Relaxed structures: Cmcm LaRh(010) on Pm-3m RbCaF3(100)

5 cells of LaRh(010) on 4 of RbCaF3(100), with [10-2] along [010]; the film is strained by +0.1% and −3.1% in the plane and +2.6% along its normal. The learned potential PET-MAD placed the film on the substrate, for up to three pairs of terminations. DFT then relaxed up to 6 Å on each side of the interface, with the rest of the substrate held and the rest of the film rigid, and the same atoms of each slab alone.

The interface (20 Ca, 60 F, 20 La, 20 Rb and 20 Rh atoms), relaxed in r2SCAN+rVV10:
140
Lattice="8.8753 0 0 0 8.8753 0 0 0 44.8" pbc="T T F"
F 2.217 2.223 6.593
F 6.655 2.223 6.593
F 2.217 6.66 6.593
F 6.655 6.66 6.593
Rb 4.436 4.436 6.812
Rb 8.874 4.436 6.812
Rb 4.436 8.874 6.812
Rb 8.874 8.874 6.812
F 2.213 0 8.832
F 6.651 0 8.832
Ca 2.214 2.217 8.796
F 4.434 2.214 8.829
Ca 6.651 2.217 8.796
F 8.871 2.214 8.829
F 2.213 4.437 8.832
F 6.651 4.437 8.832
Ca 2.214 6.655 8.796
F 4.434 6.652 8.829
Ca 6.651 6.655 8.796
F 8.871 6.652 8.829
F 2.22 2.222 11.028
F 6.657 2.222 11.028
F 2.22 6.659 11.028
F 6.657 6.659 11.028
Rb 4.432 4.434 11.059
Rb 8.869 4.434 11.059
Rb 4.432 8.871 11.059
Rb 8.869 8.871 11.059
F 2.219 0 13.243
F 6.657 0 13.243
F 0 2.219 13.243
Ca 2.219 2.219 13.243
F 4.438 2.219 13.243
Ca 6.657 2.219 13.243
F 2.219 4.438 13.243
F 6.657 4.438 13.243
F 0 6.657 13.243
Ca 2.219 6.657 13.243
F 4.438 6.657 13.243
Ca 6.657 6.657 13.243
Rb 0 0 15.462
Rb 4.438 0 15.462
F 2.219 2.219 15.462
F 6.657 2.219 15.462
Rb 0 4.438 15.462
Rb 4.438 4.438 15.462
F 2.219 6.657 15.462
F 6.657 6.657 15.462
F 2.219 0 17.681
F 6.657 0 17.681
F 0 2.219 17.681
Ca 2.219 2.219 17.681
F 4.438 2.219 17.681
Ca 6.657 2.219 17.681
F 2.219 4.438 17.681
F 6.657 4.438 17.681
F 0 6.657 17.681
Ca 2.219 6.657 17.681
F 4.438 6.657 17.681
Ca 6.657 6.657 17.681
Rb 0 0 19.9
Rb 4.438 0 19.9
F 2.219 2.219 19.9
F 6.657 2.219 19.9
Rb 0 4.438 19.9
Rb 4.438 4.438 19.9
F 2.219 6.657 19.9
F 6.657 6.657 19.9
F 2.219 0 22.119
F 6.657 0 22.119
F 0 2.219 22.119
Ca 2.219 2.219 22.119
F 4.438 2.219 22.119
Ca 6.657 2.219 22.119
F 2.219 4.438 22.119
F 6.657 4.438 22.119
F 0 6.657 22.119
Ca 2.219 6.657 22.119
F 4.438 6.657 22.119
Ca 6.657 6.657 22.119
Rb 4.439 0.001 24.127
Rb 4.436 4.435 24.228
Rb 8.872 4.438 24.171
F 2.152 2.052 24.338
F 7.051 2.344 24.329
F 1.818 6.528 24.329
F 6.723 6.822 24.337
Rb 8.874 8.874 24.422
F 4.7 2.103 25.876
F 4.17 6.77 25.869
Ca 2.606 2.007 26.51
Ca 6.818 2.529 26.522
Ca 2.053 6.343 26.52
Ca 6.263 6.864 26.508
F 2.878 4.252 26.561
F 5.994 4.62 26.56
F 0.303 2.505 26.722
F 8.566 6.366 26.722
F 6.692 0.24 26.757
F 2.175 8.632 26.759
La 4.432 4.434 28.799
La 6.241 0.567 29.282
La 0.672 2.735 29.269
La 8.191 6.132 29.267
La 2.618 8.302 29.284
Rh 3.494 1.908 29.744
Rh 5.365 6.962 29.743
Rh 7.042 3.305 29.816
Rh 1.82 5.561 29.817
Rh 8.867 8.872 30.177
Rh 5.291 2.629 31.783
Rh 3.569 6.24 31.784
Rh 1.841 0.991 31.949
Rh 8.867 4.434 31.851
Rh 7.016 7.878 31.947
La 2.696 3.599 32.399
La 6.163 5.27 32.399
La 7.957 1.78 32.521
La 0.901 7.088 32.521
La 4.429 8.872 32.519
La 1.767 0.882 35.09
La 5.317 2.657 35.09
La 8.867 4.432 35.09
La 3.542 6.207 35.09
La 7.092 7.982 35.09
Rh 7.983 1.772 35.64
Rh 2.658 3.547 35.64
Rh 6.208 5.322 35.64
Rh 0.883 7.097 35.64
Rh 4.433 8.872 35.64
Rh 6.215 0.867 37.704
Rh 0.89 2.642 37.704
Rh 4.44 4.417 37.704
Rh 7.99 6.192 37.704
Rh 2.665 7.967 37.704
La 3.549 1.758 38.29
La 7.099 3.533 38.29
La 1.774 5.308 38.29
La 5.324 7.083 38.29
La 8.874 8.858 38.29

The strained slab of Cmcm LaRh(010) alone (20 La and 20 Rh atoms), relaxed in r2SCAN+rVV10:
40
Lattice="8.8753 0 0 0 8.8753 0 0 0 22.4" pbc="T T F"
La 6.199 0.881 6.605
La 0.874 2.656 6.605
La 4.424 4.431 6.605
La 7.974 6.206 6.605
La 2.649 7.981 6.605
Rh 3.537 1.768 7.266
Rh 7.087 3.543 7.266
Rh 1.762 5.318 7.266
Rh 5.312 7.093 7.266
Rh 8.862 8.868 7.266
Rh 1.76 0.884 9.257
Rh 5.31 2.659 9.257
Rh 8.86 4.434 9.257
Rh 3.535 6.209 9.257
Rh 7.085 7.984 9.257
La 7.972 1.771 9.874
La 2.647 3.546 9.874
La 6.197 5.322 9.874
La 0.872 7.096 9.874
La 4.422 8.872 9.874
La 1.759 0.883 12.474
La 5.31 2.658 12.474
La 8.86 4.433 12.474
La 3.534 6.208 12.474
La 7.085 7.983 12.474
Rh 7.976 1.772 13.024
Rh 2.651 3.547 13.024
Rh 6.201 5.322 13.024
Rh 0.876 7.097 13.024
Rh 4.426 8.873 13.024
Rh 6.208 0.868 15.087
Rh 0.883 2.643 15.087
Rh 4.433 4.418 15.087
Rh 7.983 6.193 15.087
Rh 2.658 7.968 15.087
La 3.541 1.758 15.674
La 7.091 3.534 15.674
La 1.766 5.309 15.674
La 5.316 7.084 15.674
La 8.867 8.859 15.674

The interface (20 Ca, 60 F, 20 La, 20 Rb and 20 Rh atoms), relaxed in r2SCAN+rVV10:
140
Lattice="8.8753 0 0 0 8.8753 0 0 0 44.8" pbc="T T F"
F 2.211 0 6.635
F 6.649 0 6.635
Ca 2.216 2.218 6.645
F 4.434 2.216 6.64
Ca 6.653 2.218 6.645
F 8.872 2.216 6.64
F 2.211 4.437 6.635
F 6.649 4.437 6.635
Ca 2.216 6.655 6.645
F 4.434 6.654 6.64
Ca 6.653 6.655 6.645
F 8.872 6.654 6.64
Rb 4.434 0 8.782
Rb 8.872 0 8.782
F 2.22 2.219 8.803
F 6.658 2.219 8.803
Rb 4.434 4.438 8.782
Rb 8.872 4.438 8.782
F 2.22 6.656 8.803
F 6.658 6.656 8.803
F 2.219 0 11.025
F 6.657 0 11.025
F 0 2.219 11.025
Ca 2.219 2.219 11.025
F 4.438 2.219 11.025
Ca 6.657 2.219 11.025
F 2.219 4.438 11.025
F 6.657 4.438 11.025
F 0 6.657 11.025
Ca 2.219 6.657 11.025
F 4.438 6.657 11.025
Ca 6.657 6.657 11.025
Rb 0 0 13.244
Rb 4.438 0 13.244
F 2.219 2.219 13.244
F 6.657 2.219 13.244
Rb 0 4.438 13.244
Rb 4.438 4.438 13.244
F 2.219 6.657 13.244
F 6.657 6.657 13.244
F 2.219 0 15.463
F 6.657 0 15.463
F 0 2.219 15.463
Ca 2.219 2.219 15.463
F 4.438 2.219 15.463
Ca 6.657 2.219 15.463
F 2.219 4.438 15.463
F 6.657 4.438 15.463
F 0 6.657 15.463
Ca 2.219 6.657 15.463
F 4.438 6.657 15.463
Ca 6.657 6.657 15.463
Rb 0 0 17.682
Rb 4.438 0 17.682
F 2.219 2.219 17.682
F 6.657 2.219 17.682
Rb 0 4.438 17.682
Rb 4.438 4.438 17.682
F 2.219 6.657 17.682
F 6.657 6.657 17.682
F 2.219 0 19.901
F 6.657 0 19.901
F 0 2.219 19.901
Ca 2.219 2.219 19.901
F 4.438 2.219 19.901
Ca 6.657 2.219 19.901
F 2.219 4.438 19.901
F 6.657 4.438 19.901
F 0 6.657 19.901
Ca 2.219 6.657 19.901
F 4.438 6.657 19.901
Ca 6.657 6.657 19.901
Rb 0 -0.001 22.037
Rb 4.437 4.44 22.037
Rb 4.437 0 22.053
F 6.631 2.107 22.119
F 2.332 2.192 22.121
Rb 0.002 4.439 22.051
F 6.541 6.682 22.12
F 2.244 6.769 22.12
F 0.055 2.193 24.114
F 6.63 4.385 24.115
F 2.247 4.491 24.115
F 8.82 6.683 24.109
Ca 6.717 2.181 24.331
Ca 2.259 2.279 24.337
Ca 6.617 6.598 24.335
Ca 2.157 6.696 24.336
F 2.267 0.05 24.413
F 4.488 2.173 24.41
F 4.387 6.7 24.409
F 6.615 8.827 24.406
Rb 8.869 4.44 26.129
Rb 0.003 0.01 26.193
Rb 4.439 4.432 26.195
Rb 4.45 8.872 26.234
F 7.193 2.172 26.54
F 2.263 2.757 26.549
F 6.594 6.128 26.549
F 1.66 6.706 26.541
La 7.635 1.969 29.076
La 2.501 3.196 29.09
La 6.347 5.696 29.088
La 1.21 6.916 29.075
La 4.418 0.007 29.644
Rh 1.53 0.688 29.845
Rh 5.168 2.849 29.847
Rh 8.859 4.442 29.82
Rh 3.678 6.038 29.848
Rh 7.312 8.195 29.846
Rh 7.057 3.63 31.823
Rh 1.784 5.264 31.822
Rh 8.856 0.012 31.946
Rh 3.462 1.72 31.882
Rh 5.376 7.172 31.884
La 0.848 2.658 32.442
La 4.421 4.445 32.373
La 7.992 6.238 32.44
La 6.236 0.952 32.539
La 2.599 7.94 32.54
La 8.855 0.007 35.075
La 3.53 1.782 35.075
La 7.08 3.558 35.075
La 1.755 5.333 35.075
La 5.305 7.108 35.075
Rh 6.197 0.897 35.624
Rh 0.871 2.672 35.624
Rh 4.421 4.447 35.624
Rh 7.972 6.222 35.624
Rh 2.646 7.997 35.624
Rh 7.979 1.768 37.688
Rh 2.654 3.543 37.688
Rh 6.204 5.318 37.688
Rh 0.878 7.093 37.688
Rh 4.428 8.868 37.688
La 1.762 0.883 38.274
La 5.312 2.658 38.274
La 8.862 4.433 38.274
La 3.537 6.208 38.274
La 7.087 7.983 38.274
